Relaxed structures from a DFT study of the Ge vacancy at the perfect screw dislocation in Ge (Fd-3m)

They can include metastable forms and reference structures, such as a clean host or a free molecule. Learned potentials proposed many of the starting structures, and made any amorphous part.

The defect in the dipole's cell (Ge575), relaxed in r2SCAN:
575
Lattice="21.2816 -19.7002 2.0054 20.7081 19.7002 -2.014 0 0 16.0607" pbc="T T T"
Ge 30.179 10.263 -1.019
Ge 27.842 9.5 -0.8
Ge 13.869 6.911 -0.65
Ge 13.867 9.371 -0.713
Ge 25.538 6.215 -0.599
Ge 16.187 10.209 -0.581
Ge 23.182 10.272 -0.579
Ge 25.488 13.587 -0.617
Ge 18.563 6.138 -0.485
Ge 20.879 6.978 -0.482
Ge 20.861 9.438 -0.528
Ge 16.178 12.671 -0.546
Ge 23.17 12.737 -0.522
Ge 18.497 13.506 -0.476
Ge 18.604 3.68 -0.333
Ge 18.466 15.965 -0.338
Ge 20.776 16.814 -0.319
Ge 20.709 19.272 -0.06
Ge 16.467 0.386 -0.01
Ge 23.455 0.449 0.037
Ge 40.796 0.401 0.003
Ge 14.205 -0.467 0.065
Ge 21.102 -0.406 0.05
Ge 5.835 0.47 0.086
Ge 30.065 0.591 0.073
Ge 21.1 -2.862 0.3
Ge 14.122 -2.93 0.385
Ge 5.714 2.92 0.377
Ge 36.073 3.631 0.376
Ge 25.754 -3.642 0.451
Ge 33.761 2.761 0.478
Ge 28.051 -2.749 0.593
Ge 8.047 3.674 0.637
Ge 11.83 -6.287 0.746
Ge 11.841 -3.868 0.671
Ge 8.044 6.155 0.744
Ge 31.374 7.003 0.848
Ge 31.373 9.456 0.936
Ge 30.436 -9.377 0.997
Ge 30.412 -6.881 0.95
Ge 10.349 9.44 1.028
Ge 9.476 -6.978 1.075
Ge 10.355 6.967 1.103
Ge 29.028 3.94 1.232
Ge 29.025 6.339 1.168
Ge 12.687 10.21 1.245
Ge 32.751 -6.138 1.25
Ge 26.681 10.287 1.269
Ge 26.676 12.756 1.337
Ge 32.721 -3.658 1.358
Ge 7.064 -2.775 1.437
Ge 12.76 2.805 1.416
Ge 15.054 6.112 1.406
Ge 24.376 6.986 1.442
Ge 17.362 9.404 1.443
Ge 24.36 9.453 1.412
Ge 14.999 13.492 1.448
Ge 26.765 2.998 1.492
Ge 22.055 6.16 1.532
Ge 17.376 6.944 1.494
Ge 19.681 10.241 1.48
Ge 19.666 12.7 1.525
Ge 21.982 13.538 1.511
Ge 4.749 -3.643 1.557
Ge 35.064 -2.921 1.599
Ge 15.08 3.65 1.56
Ge 10.763 -0.563 1.682
Ge 19.785 2.856 1.71
Ge 22.095 3.7 1.682
Ge 21.947 15.997 1.658
Ge 34.923 -0.473 1.881
Ge 27.06 0.601 1.941
Ge 2.284 0.436 1.986
Ge 12.98 0.376 1.978
Ge 19.885 0.405 2.012
Ge 37.26 0.375 1.986
Ge 17.574 -0.448 2.054
Ge 6.976 -0.339 2.117
Ge 24.699 -0.346 2.142
Ge 20.034 -16.842 2.27
Ge 22.341 -15.985 2.297
Ge 22.289 -3.663 2.343
Ge 17.606 -2.904 2.295
Ge 37.241 2.825 2.341
Ge 22.318 -13.525 2.437
Ge 15.296 -3.746 2.393
Ge 24.619 -2.818 2.432
Ge 4.542 3.74 2.391
Ge 17.658 -12.758 2.472
Ge 24.633 -12.681 2.52
Ge 17.652 -10.294 2.53
Ge 19.972 -9.448 2.493
Ge 19.971 -6.982 2.455
Ge 15.308 -6.202 2.528
Ge 22.292 -6.132 2.475
Ge 15.337 -13.601 2.554
Ge 24.631 -10.217 2.561
Ge 10.628 -2.89 2.618
Ge 32.542 3.614 2.607
Ge 12.996 -9.48 2.727
Ge 26.947 -9.368 2.709
Ge 12.996 -7.032 2.74
Ge 26.943 -6.904 2.654
Ge 29.745 0.583 2.652
Ge 9.203 3.01 2.77
Ge 32.534 6.09 2.77
Ge 29.22 -5.97 2.897
Ge 29.17 -3.41 2.86
Ge 30.178 10.265 3.004
Ge 9.106 0.599 3.052
Ge 30.19 2.947 3.114
Ge 33.962 -7.034 3.247
Ge 8.3 -6.13 3.156
Ge 11.547 6.125 3.18
Ge 8.316 -3.655 3.281
Ge 11.554 3.652 3.323
Ge 27.858 7.012 3.256
Ge 13.858 9.408 3.303
Ge 27.848 9.475 3.255
Ge 31.55 -2.838 3.385
Ge 25.551 6.156 3.445
Ge 13.872 6.941 3.369
Ge 16.186 10.22 3.433
Ge 23.178 10.261 3.434
Ge 25.483 13.573 3.386
Ge 18.553 6.13 3.525
Ge 20.872 6.969 3.527
Ge 20.857 9.429 3.484
Ge 16.171 12.68 3.466
Ge 23.167 12.726 3.489
Ge 18.489 13.516 3.54
Ge 36.257 -3.748 3.59
Ge 3.542 -2.84 3.627
Ge 16.276 2.821 3.626
Ge 25.598 3.675 3.551
Ge 38.57 -2.911 3.689
Ge 23.274 2.874 3.707
Ge 18.59 3.67 3.673
Ge 18.459 15.977 3.676
Ge 20.768 16.822 3.701
Ge 38.51 -0.452 3.926
Ge 3.377 -0.395 3.982
Ge 21.072 -0.426 4.036
Ge 16.331 0.375 4.002
Ge 23.38 0.422 4.04
Ge 33.782 0.383 3.977
Ge 40.818 0.397 3.984
Ge 20.686 19.277 3.979
Ge 14.006 -0.484 4.11
Ge 5.637 0.458 4.068
Ge 23.518 -16.81 4.276
Ge 18.851 -16.03 4.31
Ge 18.772 -3.73 4.318
Ge 21.081 -2.882 4.309
Ge 31.478 -0.5 4.262
Ge 14.117 -2.933 4.397
Ge 5.712 2.922 4.395
Ge 36.046 3.641 4.41
Ge 18.827 -13.569 4.458
Ge 25.805 -13.502 4.529
Ge 21.145 -12.722 4.454
Ge 21.137 -10.26 4.503
Ge 16.475 -7.029 4.523
Ge 23.45 -6.953 4.514
Ge 18.79 -6.19 4.454
Ge 25.767 -3.658 4.513
Ge 33.719 2.808 4.549
Ge 14.156 -12.796 4.61
Ge 16.475 -9.491 4.553
Ge 23.457 -9.417 4.554
Ge 25.774 -6.124 4.631
Ge 11.782 -3.684 4.649
Ge 28.126 -12.682 4.708
Ge 14.159 -10.337 4.684
Ge 28.124 -10.223 4.729
Ge 11.783 -6.163 4.748
Ge 7.992 3.861 4.692
Ge 27.953 -2.524 4.847
Ge 8 6.282 4.775
Ge 30.436 -6.944 4.913
Ge 31.347 6.918 4.852
Ge 31.349 9.393 4.942
Ge 30.444 -9.417 4.979
Ge 10.355 9.446 5.039
Ge 9.468 -6.967 5.104
Ge 10.353 6.98 5.109
Ge 32.795 -6.267 5.234
Ge 29.034 6.086 5.198
Ge 32.794 -3.843 5.306
Ge 29.057 3.58 5.262
Ge 12.686 10.224 5.286
Ge 26.662 10.306 5.281
Ge 7.074 -2.818 5.418
Ge 15.051 6.096 5.416
Ge 24.366 6.976 5.445
Ge 24.354 9.447 5.424
Ge 26.658 12.765 5.356
Ge 26.807 2.592 5.455
Ge 12.769 2.767 5.46
Ge 22.044 6.157 5.543
Ge 17.373 6.938 5.508
Ge 17.36 9.401 5.455
Ge 19.681 10.239 5.491
Ge 19.669 12.701 5.534
Ge 15.001 13.494 5.468
Ge 21.988 13.541 5.521
Ge 4.755 -3.665 5.558
Ge 35.079 -2.93 5.596
Ge 15.087 3.628 5.576
Ge 9.076 0.552 5.697
Ge 19.771 2.853 5.715
Ge 22.081 3.697 5.68
Ge 21.957 16.004 5.667
Ge 26.974 -0.063 5.783
Ge 35.086 -0.464 5.872
Ge 17.564 -0.456 6.011
Ge 6.858 -0.389 5.981
Ge 19.857 0.397 5.979
Ge 37.371 0.374 5.973
Ge 24.545 -0.47 6.07
Ge 12.864 0.332 6.137
Ge 2.281 0.433 6.052
Ge 20.037 -16.848 6.276
Ge 22.345 -15.999 6.305
Ge 17.592 -2.912 6.299
Ge 37.258 2.818 6.342
Ge 22.32 -13.538 6.449
Ge 15.284 -3.759 6.411
Ge 22.203 -3.734 6.365
Ge 24.496 -2.906 6.431
Ge 4.537 3.737 6.404
Ge 17.646 -12.764 6.49
Ge 24.636 -12.697 6.535
Ge 17.639 -10.306 6.547
Ge 19.955 -9.469 6.511
Ge 19.941 -7.015 6.475
Ge 15.297 -6.22 6.535
Ge 22.252 -6.182 6.496
Ge 15.326 -13.6 6.583
Ge 24.626 -10.239 6.576
Ge 9.205 2.877 6.638
Ge 12.971 -9.508 6.711
Ge 26.952 -9.431 6.721
Ge 12.974 -7.043 6.703
Ge 26.942 -6.968 6.673
Ge 32.492 3.633 6.689
Ge 29.242 -3.684 6.764
Ge 10.628 -3.018 6.782
Ge 32.515 6.106 6.81
Ge 29.259 -6.15 6.874
Ge 31.658 -0.613 6.946
Ge 30.17 10.235 7.007
Ge 10.735 -0.608 7.07
Ge 8.277 -6.128 7.182
Ge 31.593 -3.023 7.245
Ge 11.528 6.118 7.189
Ge 27.843 6.987 7.203
Ge 27.838 9.449 7.228
Ge 33.96 -7.017 7.301
Ge 8.276 -3.657 7.33
Ge 30.184 2.845 7.335
Ge 11.516 3.642 7.308
Ge 13.866 9.37 7.311
Ge 25.561 6.071 7.39
Ge 13.868 6.91 7.377
Ge 16.185 10.211 7.447
Ge 23.179 10.27 7.443
Ge 25.485 13.588 7.411
Ge 25.602 3.554 7.482
Ge 18.558 6.137 7.541
Ge 20.875 6.975 7.541
Ge 20.858 9.437 7.5
Ge 16.177 12.672 7.478
Ge 23.167 12.737 7.506
Ge 36.262 -3.748 7.596
Ge 3.563 -2.843 7.631
Ge 18.494 13.508 7.552
Ge 38.569 -2.909 7.711
Ge 16.289 2.828 7.651
Ge 23.254 2.846 7.694
Ge 18.597 3.678 7.688
Ge 18.468 15.968 7.686
Ge 20.776 16.819 7.71
Ge 33.808 0.324 7.861
Ge 38.494 -0.454 7.969
Ge 3.516 -0.394 8.003
Ge 20.994 -0.443 8.03
Ge 16.463 0.382 8.006
Ge 23.299 0.397 7.995
Ge 40.787 0.401 8.014
Ge 20.703 19.276 7.958
Ge 14.2 -0.468 8.088
Ge 27.837 -0.48 8.083
Ge 5.837 0.47 8.117
Ge 23.51 -16.808 8.3
Ge 18.859 -16.029 8.318
Ge 18.741 -3.735 8.338
Ge 21.043 -2.893 8.326
Ge 30.027 0.533 8.331
Ge 14.116 -2.935 8.413
Ge 5.714 2.919 8.408
Ge 36.064 3.622 8.414
Ge 18.83 -13.571 8.468
Ge 21.144 -12.729 8.465
Ge 21.134 -10.271 8.516
Ge 16.457 -7.035 8.543
Ge 23.441 -6.977 8.526
Ge 18.771 -6.195 8.47
Ge 25.749 -3.687 8.487
Ge 33.749 2.759 8.53
Ge 25.806 -13.505 8.555
Ge 14.139 -12.78 8.633
Ge 16.465 -9.494 8.57
Ge 23.451 -9.433 8.568
Ge 25.76 -6.143 8.635
Ge 14.138 -10.312 8.7
Ge 11.836 -3.878 8.7
Ge 28.086 -2.87 8.71
Ge 8.048 3.669 8.669
Ge 28.121 -12.671 8.777
Ge 28.123 -10.219 8.78
Ge 11.823 -6.3 8.775
Ge 8.045 6.149 8.778
Ge 30.457 -6.978 8.942
Ge 31.348 6.968 8.887
Ge 30.459 -9.442 9.007
Ge 31.356 9.429 8.968
Ge 9.47 -6.999 9.103
Ge 10.359 6.955 9.137
Ge 10.356 9.422 9.066
Ge 28.997 6.264 9.211
Ge 32.771 -6.166 9.27
Ge 28.987 3.842 9.278
Ge 12.693 10.197 9.277
Ge 26.681 10.276 9.284
Ge 32.772 -3.687 9.362
Ge 12.76 2.809 9.45
Ge 15.053 6.113 9.436
Ge 24.384 6.943 9.42
Ge 24.366 9.424 9.41
Ge 26.674 12.748 9.359
Ge 7.063 -2.775 9.468
Ge 22.054 6.148 9.548
Ge 17.376 6.944 9.525
Ge 17.358 9.405 9.473
Ge 19.678 10.24 9.509
Ge 15.007 13.487 9.479
Ge 21.977 13.54 9.538
Ge 4.746 -3.642 9.588
Ge 35.101 -2.933 9.616
Ge 26.717 2.879 9.572
Ge 15.082 3.65 9.591
Ge 19.661 12.701 9.556
Ge 10.769 -0.564 9.716
Ge 19.775 2.848 9.729
Ge 22.087 3.688 9.689
Ge 21.942 16 9.688
Ge 34.981 -0.482 9.879
Ge 2.28 0.437 10.01
Ge 12.988 0.379 10.011
Ge 19.848 0.396 10.026
Ge 26.626 0.428 9.96
Ge 37.298 0.376 9.996
Ge 17.548 -0.455 10.08
Ge 24.374 -0.421 10.072
Ge 6.975 -0.339 10.149
Ge 20.031 -16.844 10.294
Ge 22.338 -15.989 10.324
Ge 17.588 -2.912 10.329
Ge 15.282 -3.754 10.426
Ge 22.231 -3.709 10.364
Ge 24.539 -2.866 10.42
Ge 37.254 2.825 10.368
Ge 4.541 3.738 10.421
Ge 22.314 -13.531 10.466
Ge 17.65 -12.769 10.502
Ge 19.959 -9.466 10.523
Ge 19.947 -7.007 10.485
Ge 22.261 -6.166 10.503
Ge 15.329 -13.609 10.587
Ge 24.63 -12.692 10.55
Ge 17.641 -10.307 10.56
Ge 24.628 -10.233 10.592
Ge 15.296 -6.212 10.56
Ge 10.63 -2.893 10.648
Ge 26.944 -9.391 10.74
Ge 26.95 -6.935 10.686
Ge 32.549 3.647 10.662
Ge 12.981 -9.498 10.76
Ge 12.984 -7.047 10.771
Ge 29.316 -3.69 10.806
Ge 9.204 3.009 10.803
Ge 32.546 6.115 10.813
Ge 29.291 -6.152 10.896
Ge 30.105 0.597 10.951
Ge 30.176 10.271 11.032
Ge 9.108 0.598 11.085
Ge 8.299 -6.135 11.181
Ge 30.2 3.01 11.204
Ge 11.545 6.131 11.223
Ge 33.976 -7.049 11.275
Ge 8.317 -3.658 11.308
Ge 27.846 7.027 11.276
Ge 13.858 9.407 11.342
Ge 27.846 9.484 11.277
Ge 31.63 -2.908 11.398
Ge 11.555 3.655 11.361
Ge 13.874 6.94 11.404
Ge 23.182 10.251 11.442
Ge 25.483 13.573 11.408
Ge 25.53 6.193 11.454
Ge 20.859 9.425 11.508
Ge 16.186 10.219 11.468
Ge 16.169 12.679 11.504
Ge 23.168 12.719 11.505
Ge 36.275 -3.755 11.62
Ge 25.542 3.738 11.562
Ge 18.557 6.127 11.554
Ge 20.878 6.963 11.552
Ge 18.487 13.516 11.575
Ge 38.583 -2.912 11.72
Ge 3.538 -2.838 11.656
Ge 16.281 2.821 11.659
Ge 23.242 2.886 11.731
Ge 18.598 3.666 11.704
Ge 18.456 15.977 11.716
Ge 20.766 16.821 11.736
Ge 38.534 -0.453 11.949
Ge 27.987 -0.357 11.884
Ge 3.37 -0.393 12.01
Ge 16.345 0.377 12.048
Ge 23.275 0.436 12.049
Ge 33.982 0.38 12.013
Ge 40.834 0.4 12.01
Ge 20.683 19.277 12.016
Ge 14.016 -0.481 12.149
Ge 21.002 -0.426 12.073
Ge 5.633 0.459 12.098
Ge 23.517 -16.81 12.304
Ge 18.859 -16.029 12.339
Ge 21.069 -2.88 12.337
Ge 31.776 -0.576 12.288
Ge 18.764 -3.731 12.352
Ge 14.118 -2.931 12.433
Ge 5.711 2.923 12.426
Ge 36.072 3.651 12.441
Ge 18.831 -13.568 12.488
Ge 21.147 -12.722 12.484
Ge 21.138 -10.261 12.533
Ge 23.451 -6.956 12.536
Ge 18.787 -6.189 12.484
Ge 25.745 -3.645 12.493
Ge 25.804 -13.505 12.561
Ge 14.166 -12.784 12.644
Ge 16.478 -9.487 12.584
Ge 23.457 -9.419 12.582
Ge 16.473 -7.027 12.555
Ge 25.771 -6.112 12.643
Ge 28.061 -2.778 12.628
Ge 33.755 2.809 12.571
Ge 28.126 -12.688 12.741
Ge 14.163 -10.328 12.717
Ge 11.783 -3.682 12.681
Ge 7.992 3.861 12.725
Ge 28.125 -10.231 12.764
Ge 11.783 -6.161 12.778
Ge 8 6.283 12.809
Ge 31.363 6.966 12.888
Ge 30.453 -9.447 13.026
Ge 30.463 -6.989 12.969
Ge 31.361 9.43 12.976
Ge 9.467 -6.963 13.132
Ge 10.347 9.462 13.1
Ge 29.044 6.178 13.232
Ge 10.348 6.991 13.157
Ge 32.817 -6.296 13.273
Ge 29.046 3.708 13.311
Ge 12.685 10.223 13.329
Ge 26.661 10.323 13.304
Ge 32.828 -3.877 13.351
Ge 7.074 -2.818 13.446
Ge 15.055 6.096 13.449
Ge 24.349 9.472 13.446
Ge 26.657 12.776 13.381
Ge 12.773 2.768 13.494
Ge 17.379 6.936 13.54
Ge 24.356 7.015 13.47
Ge 17.364 9.399 13.487
Ge 19.687 10.236 13.52
Ge 14.998 13.494 13.511
Ge 21.993 13.533 13.548
Ge 4.753 -3.665 13.584
Ge 35.105 -2.936 13.63
Ge 26.721 2.935 13.569
Ge 15.092 3.628 13.61
Ge 22.047 6.166 13.577
Ge 19.671 12.698 13.565
Ge 9.074 0.551 13.728
Ge 22.083 3.706 13.724
Ge 21.959 15.999 13.697
Ge 19.777 2.857 13.755
Ge 35.195 -0.472 13.929
Ge 26.805 0.492 13.851
Ge 6.856 -0.389 14.01
Ge 37.449 0.379 14.022
Ge 17.585 -0.449 14.072
Ge 24.514 -0.386 14.052
Ge 2.279 0.434 14.085
Ge 19.887 0.407 14.058
Ge 12.868 0.334 14.173
Ge 20.045 -16.845 14.306
Ge 22.35 -15.994 14.336
Ge 17.605 -2.904 14.339
Ge 15.294 -3.75 14.446
Ge 22.252 -3.686 14.38
Ge 24.561 -2.832 14.44
Ge 37.28 2.823 14.374
Ge 4.538 3.742 14.436
Ge 22.325 -13.533 14.48
Ge 17.66 -12.751 14.521
Ge 19.969 -9.449 14.541
Ge 19.962 -6.99 14.502
Ge 22.277 -6.145 14.518
Ge 15.343 -13.588 14.614
Ge 24.64 -12.69 14.565
Ge 17.652 -10.29 14.577
Ge 24.63 -10.23 14.605
Ge 15.307 -6.208 14.568
Ge 12.984 -9.486 14.742
Ge 26.954 -9.411 14.746
Ge 12.983 -7.026 14.735
Ge 26.947 -6.945 14.691
Ge 9.205 2.877 14.669
Ge 32.52 3.662 14.695
Ge 29.262 -3.644 14.765
Ge 10.63 -3.015 14.812
Ge 32.538 6.134 14.832
Ge 29.264 -6.114 14.891
Ge 31.751 -0.606 14.892
Ge 10.735 -0.607 15.1
Ge 8.279 -6.121 15.21
Ge 11.528 6.118 15.223
Ge 27.844 7.057 15.241
Ge 31.614 -3.004 15.262
Ge 30.203 2.938 15.329
Ge 11.516 3.642 15.34
Ge 33.956 -7.019 15.354
Ge 8.277 -3.653 15.359
Ge 36.251 -3.748 15.648
Ge 25.558 3.767 15.568
Ge 3.564 -2.845 15.661
Ge 16.296 2.83 15.686
Ge 38.562 -2.909 15.755
Ge 23.272 2.892 15.751
Ge 27.857 -0.354 15.938
Ge 33.856 0.328 15.871
Ge 38.506 -0.455 16.035
Ge 3.515 -0.395 16.035
Ge 23.511 -16.806 16.332
Ge 18.874 -16.019 16.35
Ge 18.783 -3.71 16.368
Ge 18.841 -13.561 16.5
Ge 21.154 -12.716 16.496
Ge 21.144 -10.256 16.546
Ge 18.795 -6.172 16.5
Ge 25.808 -13.498 16.586
Ge 16.481 -9.476 16.6
Ge 23.46 -9.412 16.596
Ge 16.477 -7.016 16.572
Ge 23.455 -6.951 16.551
Ge 14.159 -12.759 16.659
Ge 14.154 -10.291 16.729
Ge 25.771 -6.108 16.653
Ge 28.121 -12.658 16.807
Ge 28.12 -10.201 16.809
